Relaxed surfaces of Ta2WB2 (Pmmn)

Miller indices refer to the conventional cell with roughly a = 3.2 Å, b = 3.2 Å, c = 11.8 Å. A slab's termination, or an adsorbate's site, needn't be the most stable one. Unless it was free, the lattice is the bulk crystal's, which may come from another functional.

A (001) slab with N added as an adsorbate (16 B, 1 N, 16 Ta and 8 W atoms), relaxed in RPBE with the first 24 atoms held:
41
Lattice="0 6.5865 0 -6.3806 -3.2933 0 0 0 24.9669" pbc="T T F"
Ta -3.988 -0.823 6.232
Ta -3.988 2.47 6.232
Ta -0.798 2.47 6.232
Ta -0.798 5.763 6.232
B -5.583 -2.47 6.953
B -5.583 0.823 6.953
B -2.393 0.823 6.953
B -2.393 4.117 6.953
B -3.988 0.823 7.965
B -0.798 0.823 7.965
B -3.988 4.117 7.965
B -0.798 4.117 7.965
Ta -5.583 -0.823 8.749
Ta -2.393 -0.823 8.749
Ta -5.583 2.47 8.749
Ta -2.393 2.47 8.749
W -3.988 0.823 10.495
W -0.798 0.823 10.495
W -3.988 4.117 10.495
W -0.798 4.117 10.495
W -5.583 -0.823 11.972
W -2.393 -0.823 11.972
W -5.583 2.47 11.972
W -2.393 2.47 11.972
Ta -3.988 0.824 13.735
Ta -0.798 0.875 13.698
Ta -3.988 4.116 13.735
Ta -0.798 4.065 13.698
B -2.404 -0.823 14.428
B -5.572 2.47 14.427
B -5.573 -0.823 14.552
B -2.403 2.47 14.554
B -0.797 5.763 15.317
B -3.971 -0.823 15.562
B -4.004 2.47 15.563
B -0.798 2.47 15.553
Ta -5.65 -2.564 16.232
Ta -2.325 0.729 16.233
Ta -5.65 0.917 16.232
Ta -2.325 4.211 16.233
N -0.796 5.763 16.902

A (111) slab (16 B, 16 Ta and 8 W atoms), relaxed in RPBE:
40
Lattice="4.5852 0 0 2.2198 12.1106 0 0 0 22.8743" pbc="T T F"
B 1.264 2.271 7.566
Ta 3.542 2.935 7.751
B 4.681 9.903 7.802
Ta 2.376 10.528 7.943
B 0.202 0.904 8.043
W 1.276 4.642 7.972
W 3.583 6.099 8.215
Ta 2.462 0.273 8.286
B 3.626 8.523 8.262
Ta 5.888 7.848 8.511
B 3.555 1.801 9.813
Ta 1.289 2.522 9.931
B 2.395 9.439 10.023
Ta 4.701 10.137 10.141
W 3.589 4.216 10.172
W 1.313 5.706 10.413
Ta 2.409 11.924 10.475
B 2.48 0.535 10.635
Ta 3.609 7.413 10.696
B 5.906 8.173 10.857
B 1.336 1.336 12.017
Ta 3.633 2.097 12.178
B 4.762 8.975 12.239
Ta 2.468 9.696 12.399
W 1.343 3.803 12.461
W 3.652 5.294 12.703
Ta 4.76 11.483 12.734
B 0.262 0.07 12.852
Ta 1.367 6.987 12.943
B 3.687 7.708 13.061
Ta 1.353 1.662 14.363
B 3.616 0.986 14.612
Ta 4.779 9.236 14.588
W 3.659 3.41 14.66
B 2.455 8.606 14.832
W 1.381 4.867 14.902
Ta 2.5 11.092 14.932
Ta 3.7 6.575 15.123
B 4.78 11.717 15.073
B 1.393 7.239 15.308

A (111) slab with N added as an adsorbate (32 B, 1 N, 32 Ta and 16 W atoms), relaxed in RPBE with the first 42 atoms held:
81
Lattice="9.1703 0 0 2.2198 12.1106 0 0 0 22.8743" pbc="T T F"
B 1.264 2.271 6.316
B 5.849 2.271 6.316
Ta 3.542 2.935 6.501
Ta 8.127 2.935 6.501
B 4.681 9.903 6.552
B 9.266 9.903 6.552
W 1.276 4.642 6.722
W 5.861 4.642 6.722
Ta 2.376 10.528 6.693
Ta 6.961 10.528 6.693
B 0.202 0.904 6.793
B 4.787 0.904 6.793
Ta 2.462 0.273 7.036
Ta 7.047 0.273 7.036
W 3.583 6.099 6.965
W 8.168 6.099 6.965
B 3.626 8.523 7.012
B 8.211 8.523 7.012
Ta 5.888 7.848 7.261
Ta 10.473 7.848 7.261
B 3.555 1.801 8.563
B 8.14 1.801 8.563
Ta 1.289 2.522 8.681
Ta 5.874 2.522 8.681
B 2.395 9.439 8.773
B 6.98 9.439 8.773
W 3.589 4.216 8.922
W 8.175 4.216 8.922
Ta 4.701 10.137 8.891
Ta 9.286 10.137 8.891
W 1.313 5.706 9.163
W 5.898 5.706 9.163
Ta 2.409 11.924 9.225
Ta 6.994 11.924 9.225
B 2.48 0.535 9.385
B 7.065 0.535 9.385
Ta 3.609 7.413 9.446
Ta 8.194 7.413 9.446
B 5.906 8.173 9.607
B 10.491 8.173 9.607
B 1.336 1.336 10.767
B 5.921 1.336 10.767
Ta 3.63 2.088 10.903
Ta 8.218 2.098 10.927
B 4.764 8.974 10.982
B 9.348 8.971 10.987
Ta 7.055 9.7 11.147
W 1.347 3.798 11.221
W 5.925 3.803 11.212
Ta 2.469 9.695 11.151
W 3.65 5.295 11.452
W 8.234 5.296 11.456
Ta 4.76 11.483 11.482
Ta 9.347 11.487 11.486
B 0.262 0.07 11.6
B 4.843 0.082 11.61
Ta 1.367 6.984 11.696
Ta 5.948 6.988 11.694
B 3.688 7.717 11.82
B 8.271 7.714 11.813
Ta 1.355 1.657 13.107
Ta 5.952 1.676 13.1
B 3.627 0.973 13.274
Ta 9.37 9.248 13.336
Ta 4.79 9.255 13.33
B 8.209 0.99 13.383
W 3.67 3.414 13.445
W 8.246 3.422 13.414
B 2.461 8.616 13.567
B 7.055 8.621 13.585
W 1.329 4.869 13.663
W 5.988 4.889 13.688
Ta 2.504 11.098 13.683
Ta 7.091 11.091 13.684
B 4.785 11.722 13.812
B 9.366 11.724 13.825
Ta 3.711 6.56 13.942
Ta 8.287 6.581 13.879
B 5.985 7.266 14.043
B 1.403 7.246 14.057
N 4.081 4.742 14.798

A (111) slab with N added as an adsorbate (32 B, 1 N, 32 Ta and 16 W atoms), relaxed in RPBE with the first 42 atoms held:
81
Lattice="9.1703 0 0 2.2198 12.1106 0 0 0 22.8743" pbc="T T F"
B 1.264 2.271 6.316
B 5.849 2.271 6.316
Ta 3.542 2.935 6.501
Ta 8.127 2.935 6.501
B 4.681 9.903 6.552
B 9.266 9.903 6.552
W 1.276 4.642 6.722
W 5.861 4.642 6.722
Ta 2.376 10.528 6.693
Ta 6.961 10.528 6.693
B 0.202 0.904 6.793
B 4.787 0.904 6.793
Ta 2.462 0.273 7.036
Ta 7.047 0.273 7.036
W 3.583 6.099 6.965
W 8.168 6.099 6.965
B 3.626 8.523 7.012
B 8.211 8.523 7.012
Ta 5.888 7.848 7.261
Ta 10.473 7.848 7.261
B 3.555 1.801 8.563
B 8.14 1.801 8.563
Ta 1.289 2.522 8.681
Ta 5.874 2.522 8.681
B 2.395 9.439 8.773
B 6.98 9.439 8.773
W 3.589 4.216 8.922
W 8.175 4.216 8.922
Ta 4.701 10.137 8.891
Ta 9.286 10.137 8.891
W 1.313 5.706 9.163
W 5.898 5.706 9.163
Ta 2.409 11.924 9.225
Ta 6.994 11.924 9.225
B 2.48 0.535 9.385
B 7.065 0.535 9.385
Ta 3.609 7.413 9.446
Ta 8.194 7.413 9.446
B 5.906 8.173 9.607
B 10.491 8.173 9.607
B 1.336 1.336 10.767
B 5.921 1.336 10.767
Ta 3.627 2.097 10.93
Ta 8.226 2.101 10.931
B 4.764 8.965 10.983
B 9.344 8.978 10.984
Ta 2.469 9.695 11.146
Ta 7.052 9.698 11.149
W 1.346 3.816 11.19
W 5.934 3.796 11.216
W 3.648 5.295 11.46
W 8.25 5.297 11.461
Ta 4.76 11.472 11.474
Ta 9.346 11.485 11.484
B 0.251 0.072 11.611
B 4.833 0.089 11.633
Ta 1.373 7.012 11.68
Ta 5.956 6.979 11.692
B 3.692 7.706 11.813
B 8.268 7.714 11.815
Ta 5.967 1.678 13.109
B 3.67 0.91 13.205
Ta 1.391 1.632 13.17
B 8.229 0.937 13.258
Ta 4.79 9.228 13.33
Ta 9.376 9.236 13.333
W 3.662 3.403 13.429
W 8.273 3.4 13.437
B 7.057 8.585 13.538
W 5.973 4.836 13.639
B 2.472 8.608 13.588
W 1.388 4.901 13.667
Ta 2.519 11.06 13.686
Ta 7.108 11.061 13.691
B 4.807 11.678 13.799
B 9.385 11.71 13.82
Ta 3.71 6.563 13.881
Ta 8.297 6.569 13.881
B 5.979 7.235 14.045
B 1.396 7.258 14.04
N 1.36 3.158 14.509

A (110) slab (16 B, 16 Ta and 8 W atoms), relaxed in RPBE with the first 24 atoms held:
40
Lattice="4.5852 0 0 0 11.8919 0 0 0 22.92" pbc="T T F"
B 2.346 1.574 6.244
B 0.053 10.317 6.244
Ta 0.03 0.906 6.272
Ta 2.323 10.986 6.272
B 1.247 2.745 7.159
B 3.54 9.147 7.159
Ta 3.533 3.466 7.381
W 1.251 5.223 7.4
W 3.543 6.669 7.4
Ta 1.24 8.426 7.381
Ta 2.402 0.912 8.491
B 0.109 1.655 8.491
B 2.402 10.237 8.491
Ta 0.109 10.979 8.491
B 3.584 2.711 9.637
Ta 1.292 3.476 9.637
W 3.584 5.2 9.637
W 1.292 6.691 9.637
Ta 3.584 8.416 9.637
B 1.292 9.181 9.637
Ta 0.182 0.912 10.783
B 2.475 1.655 10.783
B 0.182 10.237 10.783
Ta 2.475 10.979 10.783
B 1.371 2.709 11.888
Ta 3.65 3.47 11.889
W 1.356 5.184 11.94
W 3.649 6.708 11.94
Ta 1.358 8.422 11.889
B 3.663 9.183 11.888
Ta 2.506 0.958 13.062
Ta 0.213 10.934 13.062
B 0.184 1.566 13.341
B 2.477 10.326 13.341
Ta 1.413 3.492 14.093
Ta 3.706 8.4 14.093
B 3.689 2.795 14.15
W 3.682 5.202 14.174
W 1.389 6.69 14.174
B 1.397 9.097 14.15

A (110) slab (16 B, 16 Ta and 8 W atoms), relaxed in RPBE with the first 26 atoms held:
40
Lattice="4.5852 0 0 0 11.8919 0 0 0 22.92" pbc="T T F"
B 3.694 2.794 6.248
W 3.689 5.203 6.24
W 1.396 6.689 6.24
B 1.401 9.098 6.248
Ta 1.421 3.501 6.306
Ta 3.713 8.391 6.306
B 0.197 1.576 7.082
B 2.49 10.316 7.082
Ta 2.515 0.956 7.35
Ta 0.223 10.935 7.35
B 1.365 2.711 8.491
Ta 3.657 3.476 8.491
W 1.365 5.2 8.491
W 3.657 6.691 8.491
Ta 1.365 8.416 8.491
B 3.657 9.181 8.491
Ta 0.182 0.912 9.637
B 2.475 1.655 9.637
B 0.182 10.237 9.637
Ta 2.475 10.979 9.637
B 3.584 2.711 10.783
Ta 1.292 3.476 10.783
W 3.584 5.2 10.783
W 1.292 6.691 10.783
Ta 3.584 8.416 10.783
B 1.292 9.181 10.783
Ta 2.403 0.901 11.882
B 0.106 1.645 11.902
B 2.398 10.247 11.902
Ta 0.11 10.991 11.882
Ta 3.534 3.46 13.03
W 1.251 5.221 13.018
W 3.543 6.671 13.018
Ta 1.241 8.432 13.03
B 1.253 2.744 13.256
B 3.545 9.147 13.256
Ta 0.031 0.904 14.121
B 2.346 1.567 14.143
B 0.054 10.325 14.143
Ta 2.323 10.988 14.121

A (110) slab with N added as an adsorbate (32 B, 1 N, 32 Ta and 16 W atoms), relaxed in RPBE with the first 52 atoms held:
81
Lattice="9.1703 0 0 0 11.8919 0 0 0 22.92" pbc="T T F"
B 3.694 2.794 6.248
B 8.279 2.794 6.248
W 3.689 5.203 6.24
W 8.274 5.203 6.24
W 1.396 6.689 6.24
W 5.981 6.689 6.24
B 1.401 9.098 6.248
B 5.987 9.098 6.248
Ta 1.421 3.501 6.306
Ta 6.006 3.501 6.306
Ta 3.713 8.391 6.306
Ta 8.299 8.391 6.306
B 0.197 1.576 7.082
B 4.782 1.576 7.082
B 2.49 10.316 7.082
B 7.075 10.316 7.082
Ta 2.515 0.956 7.35
Ta 7.101 0.956 7.35
Ta 0.223 10.935 7.35
Ta 4.808 10.935 7.35
B 1.365 2.711 8.491
B 5.95 2.711 8.491
Ta 3.657 3.476 8.491
Ta 8.242 3.476 8.491
W 1.365 5.2 8.491
W 5.95 5.2 8.491
W 3.657 6.691 8.491
W 8.242 6.691 8.491
Ta 1.365 8.416 8.491
Ta 5.95 8.416 8.491
B 3.657 9.181 8.491
B 8.242 9.181 8.491
Ta 0.182 0.912 9.637
Ta 4.767 0.912 9.637
B 2.475 1.655 9.637
B 7.06 1.655 9.637
B 0.182 10.237 9.637
B 4.767 10.237 9.637
Ta 2.475 10.979 9.637
Ta 7.06 10.979 9.637
B 3.584 2.711 10.783
B 8.17 2.711 10.783
Ta 1.292 3.476 10.783
Ta 5.877 3.476 10.783
W 3.584 5.2 10.783
W 8.17 5.2 10.783
W 1.292 6.691 10.783
W 5.877 6.691 10.783
Ta 3.584 8.416 10.783
Ta 8.17 8.416 10.783
B 1.292 9.181 10.783
B 5.877 9.181 10.783
Ta 2.404 0.908 11.884
Ta 6.987 0.908 11.883
B 0.106 1.648 11.899
B 4.69 1.651 11.905
B 6.992 10.24 11.913
B 2.404 10.259 11.905
Ta 0.11 11.005 11.879
Ta 4.698 10.993 11.883
Ta 3.533 3.458 13.035
Ta 8.116 3.472 13.021
W 5.832 5.242 13.011
W 3.578 6.673 13.026
W 8.11 6.676 13.05
Ta 5.818 8.425 13.031
W 1.243 5.21 13.054
Ta 1.21 8.444 13.098
B 1.257 2.751 13.242
B 3.53 9.159 13.237
B 8.103 9.218 13.18
B 5.831 2.747 13.254
Ta 0.031 0.916 14.12
Ta 4.617 0.906 14.126
B 2.345 1.575 14.143
B 6.927 1.579 14.141
B 4.632 10.321 14.144
B 0.036 10.384 14.134
Ta 2.327 11.012 14.125
Ta 6.9 11.008 14.126
N 0.856 6.744 14.18

A (110) slab with N added as an adsorbate (32 B, 1 N, 32 Ta and 16 W atoms), relaxed in RPBE with the first 48 atoms held:
81
Lattice="9.1703 0 0 0 11.8919 0 0 0 22.92" pbc="T T F"
B 2.346 1.574 6.244
B 6.931 1.574 6.244
B 0.053 10.317 6.244
B 4.639 10.317 6.244
Ta 0.03 0.906 6.272
Ta 4.615 0.906 6.272
Ta 2.323 10.986 6.272
Ta 6.908 10.986 6.272
B 1.247 2.745 7.159
B 5.832 2.745 7.159
B 3.54 9.147 7.159
B 8.125 9.147 7.159
Ta 3.533 3.466 7.381
Ta 8.118 3.466 7.381
W 1.251 5.223 7.4
W 5.836 5.223 7.4
W 3.543 6.669 7.4
W 8.128 6.669 7.4
Ta 1.24 8.426 7.381
Ta 5.826 8.426 7.381
Ta 2.402 0.912 8.491
Ta 6.987 0.912 8.491
B 0.109 1.655 8.491
B 4.694 1.655 8.491
B 2.402 10.237 8.491
B 6.987 10.237 8.491
Ta 0.109 10.979 8.491
Ta 4.694 10.979 8.491
B 3.584 2.711 9.637
B 8.17 2.711 9.637
Ta 1.292 3.476 9.637
Ta 5.877 3.476 9.637
W 3.584 5.2 9.637
W 8.17 5.2 9.637
W 1.292 6.691 9.637
W 5.877 6.691 9.637
Ta 3.584 8.416 9.637
Ta 8.17 8.416 9.637
B 1.292 9.181 9.637
B 5.877 9.181 9.637
Ta 0.182 0.912 10.783
Ta 4.767 0.912 10.783
B 2.475 1.655 10.783
B 7.06 1.655 10.783
B 0.182 10.237 10.783
B 4.767 10.237 10.783
Ta 2.475 10.979 10.783
Ta 7.06 10.979 10.783
B 1.369 2.704 11.89
B 5.963 2.707 11.887
Ta 3.654 3.455 11.873
Ta 8.24 3.475 11.888
W 1.365 5.185 11.949
W 5.937 5.18 11.95
W 3.645 6.71 11.938
W 8.238 6.713 11.946
Ta 1.356 8.419 11.889
Ta 5.935 8.418 11.894
B 3.663 9.193 11.891
B 8.242 9.188 11.895
Ta 2.519 0.953 13.059
Ta 7.1 0.957 13.059
Ta 0.224 10.938 13.054
Ta 4.814 10.95 13.057
B 0.202 1.583 13.301
B 4.783 1.559 13.348
B 2.496 10.332 13.312
B 7.081 10.32 13.326
B 3.696 2.783 14.126
B 8.277 2.78 14.136
Ta 1.423 3.499 14.095
Ta 6.012 3.491 14.1
Ta 8.296 8.398 14.105
B 1.391 9.136 14.13
B 5.98 9.102 14.143
W 3.686 5.194 14.201
W 8.287 5.221 14.173
W 1.394 6.723 14.228
W 6.018 6.695 14.183
Ta 3.697 8.412 14.163
N 3.385 6.754 15.316
